Relaxed structures from a DFT study of a regular Si-N bond near the interface of nitrided SiO2 on Si(001)

They can include metastable forms and reference structures, such as a clean host or a free molecule. Learned potentials proposed many of the starting structures, and made any amorphous part.

A reaction's end (FH6N9O79Si169), relaxed in HSE06:
264
Lattice="12.1738 0 0 0 12.1738 0 0.1774 0.0424 29.7856" pbc="T T T"
O 0.722 5.757 0.165
O 4.85 9.834 0.2
O 7.198 2.577 0.315
Si 10.679 11.726 0.346
Si 1.579 0.298 0.375
Si 8.746 3.031 0.549
Si 4.007 5.378 0.57
Si 10.753 7.874 0.594
Si 6.351 10.348 0.621
Si 5.763 1.908 0.669
O 1.276 3.401 0.661
Si 8.48 6.997 0.726
Si 3.405 9.271 0.75
Si 0.056 6.344 1.58
Si 9.78 1.261 1.746
Si 1.395 2.206 1.769
Si 10.94 9.874 1.805
Si 4.846 3.662 1.91
Si 8.603 4.958 1.871
Si 3.745 7.284 1.899
Si 7.342 8.636 1.914
Si 6.097 0.032 2.002
Si 2.404 10.943 1.969
Si 11.629 1.845 3.114
Si 10.543 5.441 3.091
Si 1.826 6.761 3.141
Si 8.017 0.619 3.221
Si 6.735 4.327 3.193
Si 9.164 9.286 3.243
Si 3.072 2.972 3.26
Si 5.552 7.918 3.254
Si 0.586 10.305 3.251
Si 4.231 11.648 3.299
Si 9.856 7.332 4.443
Si 0.031 0.03 4.536
Si 7.378 2.483 4.531
Si 11.052 3.657 4.526
Si 2.428 4.889 4.493
Si 6.154 6.109 4.601
Si 1.251 8.516 4.597
Si 4.896 9.769 4.569
Si 3.701 1.251 4.694
Si 8.581 11.032 4.657
Si 5.577 1.874 5.947
Si 9.207 3.088 5.889
Si 0.659 4.286 5.916
Si 4.274 5.502 5.877
Si 8.031 6.73 5.867
Si 11.599 7.925 5.922
Si 3.089 9.147 5.931
Si 6.726 10.392 5.936
Si 1.836 0.629 5.955
Si 10.427 11.62 5.963
Si 7.384 8.547 7.245
Si 6.152 0.041 7.302
Si 9.807 1.28 7.286
Si 1.264 2.48 7.293
Si 4.929 3.711 7.267
Si 8.614 4.919 7.258
Si 0.051 6.112 7.28
Si 3.703 7.316 7.274
Si 11.024 9.763 7.287
Si 2.48 10.971 7.288
Si 7.99 0.648 8.641
Si 3.106 3.1 8.627
Si 6.77 4.325 8.612
Si 1.88 6.724 8.643
Si 5.554 7.931 8.607
Si 9.187 9.162 8.633
Si 4.314 11.601 8.633
Si 11.62 1.883 8.656
Si 10.415 5.528 8.651
Si 0.675 10.355 8.654
Si 0.072 0.031 9.976
Si 3.713 1.273 9.961
Si 7.386 2.493 9.969
Si 11.037 3.718 10.008
Si 2.521 4.922 10.016
Si 6.183 6.139 9.999
Si 9.797 7.351 10.018
Si 1.274 8.533 10.026
Si 4.929 9.756 9.971
Si 8.587 10.985 9.99
Si 1.901 0.666 11.32
Si 5.545 1.877 11.297
Si 9.205 3.121 11.342
Si 6.752 10.361 11.332
Si 10.428 11.585 11.327
Si 0.693 4.311 11.37
Si 4.365 5.557 11.367
Si 7.988 6.735 11.401
Si 11.612 7.957 11.395
Si 3.111 9.154 11.361
Si 6.113 0.032 12.63
Si 9.852 1.272 12.621
Si 1.327 2.476 12.706
Si 5.006 3.707 12.669
Si 12.22 6.116 12.738
Si 7.365 8.569 12.749
Si 2.485 11.014 12.669
Si 8.603 4.905 12.774
Si 3.765 7.375 12.769
Si 11.013 9.801 12.754
Si 7.982 0.675 13.867
Si 11.661 1.839 14.03
Si 3.205 3.099 14.006
Si 1.887 6.742 14.047
Si 4.305 11.578 14.025
Si 6.775 4.267 14.127
Si 9.185 9.179 14.116
Si 0.679 10.477 14.077
Si 10.438 5.467 14.158
Si 5.584 7.991 14.191
Si 3.807 1.265 15.343
Si 1.386 8.65 15.343
Si 8.558 11.135 15.308
Si 7.422 2.37 15.377
Si 2.504 4.883 15.355
Si 12.235 0.095 15.523
Si 11.022 3.57 15.484
Si 6.154 6.067 15.506
Si 9.853 7.334 15.462
Si 5.016 9.908 15.553
Si 5.785 1.258 16.626
Si 11.647 8.405 16.593
H 11.048 9.772 16.556
Si 10.135 0.035 16.668
Si 1.936 0.981 16.709
Si 9.368 2.381 16.704
Si 0.845 3.891 16.69
Si 4.126 5.851 16.738
Si 6.676 11.194 16.725
Si 7.924 6.935 16.777
Si 3.23 8.947 16.773
O 3.672 7.394 17.02
O 7.276 8.454 17.072
O 1.429 2.454 17.255
O 2.511 0.065 17.959
H 5.577 1.833 17.979
O 0.55 4.878 17.954
O 9.045 3.016 18.213
O 4.045 5.165 18.219
O 0.448 10.861 18.342
N 9.979 11.449 18.255
N 2.909 9.507 18.417
N 7.22 10.724 18.386
F 10.068 7.528 18.602
Si 6.973 9.034 18.572
Si 2.015 10.933 18.785
H 9.891 5.366 18.867
Si 11.568 8.03 18.905
O 5.429 8.78 18.917
Si 8.072 6.525 19.099
Si 8.478 11.612 19.134
Si 11.284 10.905 19.244
O 8.03 0.982 19.388
Si 0.618 5.255 19.521
O 6.636 5.877 19.5
Si 8.304 2.569 19.598
O 0.201 6.833 19.63
O 7.862 8.113 19.577
Si 3.976 8.727 19.58
N 9.311 5.476 19.694
Si 3.639 5.566 19.744
O 6.855 3.275 19.86
O 3.635 7.182 19.95
N 11.285 9.313 20.021
O 2.123 5.06 20.075
O 11.678 4.363 20.284
O 2.002 11.131 20.388
O 11.29 12.016 20.444
Si 6.316 4.667 20.508
O 8.859 11.053 20.619
O 4.699 4.756 20.687
Si 10.134 4.512 20.833
O 3.991 9.614 20.942
N 9.315 2.975 20.958
Si 10.102 11.663 21.496
Si 2.922 10.625 21.621
Si 10.931 9.054 21.716
O 7.187 4.939 21.86
O 9.581 8.244 22.094
O 10.308 5.155 22.325
O 3.508 11.973 22.278
O 9.628 0.668 22.409
O 10.7 10.499 22.405
Si 9.251 2.215 22.503
O 12.163 8.425 22.555
O 2.169 9.797 22.77
O 5.828 0.472 23.167
O 7.809 2.208 23.26
Si 7.044 5.656 23.305
O 7.568 7.186 23.345
O 10.411 2.85 23.429
O 5.449 5.662 23.488
Si 4.276 0.315 23.587
O 0.377 4.424 23.62
Si 10.939 4.365 23.602
Si 8.866 8.142 23.566
Si 0.997 9.117 23.624
O 2.894 5.224 23.979
Si 6.937 1.152 24.13
O 3.826 1.771 24.169
O 8.475 9.585 24.243
O 7.775 4.791 24.468
H 9.789 7.48 24.483
Si 4.362 5.445 24.631
O 1.506 7.94 24.605
O 0.357 10.238 24.583
Si 1.562 4.641 24.692
O 7.834 12.135 24.687
O 4.059 11.389 24.755
O 10.334 4.925 24.984
O 10.272 11.406 25.095
Si 8.735 10.903 25.171
O 6.113 1.874 25.357
O 4.68 4.074 25.435
Si 4.581 2.456 25.46
O 1.865 3.308 25.545
Si 8.886 4.587 25.637
O 4.463 6.771 25.554
O 1.118 5.668 25.829
Si 11.647 10.886 25.752
Si 0.931 7.238 25.946
O 5.292 9.392 25.892
O 11.53 7.445 26.183
Si 4.293 10.656 26.158
O 8.924 3.088 26.254
Si 5.221 7.868 26.478
O 0.324 12.032 26.501
O 8.391 10.654 26.732
O 8.586 5.589 26.844
O 6.708 7.388 26.797
O 2.931 10.003 26.756
N 3.723 2.075 26.919
O 11.245 9.852 26.92
Si 2.235 2.947 27.082
O 9.225 8.108 27.169
O 4.788 11.763 27.249
O 1.691 7.763 27.255
Si 10.809 8.359 27.295
O 10.749 1.468 27.447
Si 8.111 6.986 27.465
Si 9.332 2.218 27.569
H 7.228 1.252 27.714
O 1.089 2.032 27.71
Si 12.198 0.841 27.755
N 8.194 0.979 27.833
O 4.279 7.971 27.792
Si 2.844 8.735 27.767
Si 4.164 0.866 28.056
O 2.282 4.248 28.067
Si 8.431 11.488 28.123
O 9.498 3.262 28.817
O 11.301 8.038 28.786
O 9.841 11.316 28.923
O 2.902 0.443 28.977
O 5.305 1.482 29.02
O 7.937 6.818 29.048
O 7.282 10.802 29.03
H 5.086 5.631 29.194
N 0.178 0.126 29.348
O 2.539 9.17 29.276
Si 2.062 4.695 29.626
